Relaxed crystal structures

CaCd3O4 (Pm-3m), relaxed in r2SCAN+rVV10:
{"group": "Pm-3m", "cell": {"a": 4.706}, "sites": [["Ca", "1a", 0, 0, 0], ["Cd", "3c", 0, 0.5, 0.5], ["O", "1b", 0.5, 0.5, 0.5], ["O", "3d", 0.5, 0, 0]]}

CdP2 (I4122), relaxed in r2SCAN+rVV10:
{"group": "I4_122", "cell": {"a": 7.695, "c": 4.468}, "sites": [["Cd", "4b", 0, 0, 0.5], ["P", "8f", 0.0751, 0.25, 0.125]]}

Tl2CdO2 (P-3m1), relaxed in r2SCAN+rVV10:
{"group": "P-3m1", "cell": {"a": 3.414, "c": 9.097}, "sites": [["Cd", "1a", 0, 0, 0], ["O", "2d", "1/3", "2/3", 0.1416], ["Tl", "2d", "1/3", "2/3", 0.6861]]}

MgCdP4 (F222), relaxed in r2SCAN+rVV10:
{"group": "F222", "cell": {"a": 10.89, "b": 10.789, "c": 4.431}, "sites": [["Cd", "4b", 0, 0, 0.5], ["Mg", "4d", 0.25, 0.25, 0.75], ["P", "16k", 0.1626, 0.0892, 0.1251]]}

MgCdP4 (Pc), relaxed in r2SCAN+rVV10:
{"group": "Pc", "cell": {"a": 5.188, "b": 5.388, "c": 9.876, "beta": 90.04}, "sites": [["Cd", "2a", 0.2606, 0.856, 0.1529], ["Mg", "2a", 0.7625, 0.6541, 0.8507], ["P", "2a", 0.6065, 0.1999, 0.1213], ["P", "2a", 0.1044, 0.3129, 0.8794], ["P", "2a", 0.906, 0.0265, 0.9933], ["P", "2a", 0.4095, 0.4824, 0.0048]]}

CdZnP4 (Pc), relaxed in r2SCAN+rVV10:
{"group": "Pc", "cell": {"a": 5.088, "b": 5.243, "c": 9.532, "beta": 91.35}, "sites": [["Cd", "2a", 0.2606, 0.8621, 0.155], ["Zn", "2a", 0.7559, 0.662, 0.8514], ["P", "2a", 0.6095, 0.207, 0.1252], ["P", "2a", 0.0868, 0.3362, 0.8737], ["P", "2a", 0.9, 0.0296, 0.9881], ["P", "2a", 0.4205, 0.5002, -0.0016]]}

CdP2 (P43212), relaxed in r2SCAN+rVV10:
{"group": "P4_32_12", "cell": {"a": 6.252, "c": 6.178}, "sites": [["Cd", "4a", 0.0665, 0.0665, 0], ["P", "8b", 0.1435, 0.3942, 0.2472]]}

HgCdP4 (Pc), relaxed in r2SCAN+rVV10:
{"group": "Pc", "cell": {"a": 5.144, "b": 5.412, "c": 9.871, "beta": 90.16}, "sites": [["Cd", "2a", 0.2606, 0.8476, 0.1529], ["Hg", "2a", 0.7604, 0.6367, 0.8406], ["P", "2a", 0.6074, 0.185, 0.1206], ["P", "2a", 0.107, 0.3066, 0.8809], ["P", "2a", 0.9093, 0.0173, 0.9923], ["P", "2a", 0.4136, 0.4758, 0.0071]]}
